Relaxed structures from a DFT study of Ruddlesden-Popper Ba3Ti2O7; (001) film at +2% biaxial strain

They can include metastable forms, forms that only their symmetry keeps from distorting, and reference structures, such as a clean host or a free molecule. Many lattices were held, and may come from another functional. Learned potentials proposed many of the starting structures, and made any amorphous part.

A crystal, started in the Ruddlesden–Popper n = 2 structure (Ba3Ti2O7), loosely relaxed in PBEsol while clamped as a (001) film:
{"group": "C2", "cell": {"a": 21.177, "b": 4.074, "c": 4.074, "beta": 100.77}, "sites": [["Ba", "2b", 0, 0.4893, 0.5], ["Ba", "4c", 0.1831, 0.4919, 0.6894], ["O", "2a", 0, 0.0153, 0], ["O", "4c", 0.0947, 0.5188, 0.0906], ["O", "4c", 0.0947, 0.0028, 0.5786], ["O", "4c", 0.1874, 0.0139, 0.1744], ["Ti", "4c", 0.0954, 0.9771, 0.117]]}

A crystal, started in the Ruddlesden–Popper n = 2 structure (Ba3Ti2O7), loosely relaxed in PBEsol while clamped as a (001) film:
{"group": "C2/m", "cell": {"a": 5.762, "b": 5.762, "c": 10.778, "beta": 105.03}, "sites": [["Ba", "2b", 0, 0.5, 0], ["Ba", "4i", 0.1897, 0.5, 0.3662], ["O", "2a", 0, 0, 0], ["O", "4i", 0.174, 0, 0.3748], ["O", "8j", 0.1654, 0.2563, 0.8105], ["Ti", "4i", 0.1175, 0, 0.191]]}

A crystal, started in the Ruddlesden–Popper n = 2 structure (Ba3Ti2O7), relaxed in PBEsol while clamped as a (001) film:
{"group": "Fmm2", "cell": {"a": 5.762, "b": 20.793, "c": 5.762}, "sites": [["Ba", "4a", 0, 0, 0.4963], ["Ba", "8c", 0, 0.1831, 0.498], ["O", "4a", 0, 0, 0.0198], ["O", "8c", 0, 0.1874, 0.0191], ["O", "16e", 0.2424, 0.0947, 0.7665], ["Ti", "8c", 0, 0.0953, 0.9834]]}

A crystal, started in the Ruddlesden–Popper n = 2 structure (Ba3Ti2O7), relaxed in r2SCAN+rVV10 while clamped as a (001) film:
{"group": "Fmm2", "cell": {"a": 5.785, "b": 20.897, "c": 5.785}, "sites": [["Ba", "4a", 0, 0, 0.497], ["Ba", "8c", 0, 0.1835, 0.4986], ["O", "4a", 0, 0, 0.019], ["O", "8c", 0, 0.1868, 0.018], ["O", "16e", 0.2417, 0.0945, 0.7672], ["Ti", "8c", 0, 0.0951, 0.9826]]}

A crystal, started in the Ruddlesden–Popper n = 2 structure (Ba3Ti2O7), relaxed in LDA while clamped as a (001) film:
{"group": "Fmm2", "cell": {"a": 5.694, "b": 20.653, "c": 5.694}, "sites": [["Ba", "4a", 0, 0, 0.4983], ["Ba", "8c", 0, 0.1833, 0.4999], ["O", "4a", 0, 0, 0.0179], ["O", "8c", 0, 0.1875, 0.0173], ["O", "16e", 0.2442, 0.0947, 0.7645], ["Ti", "8c", 0, 0.0953, 0.9873]]}
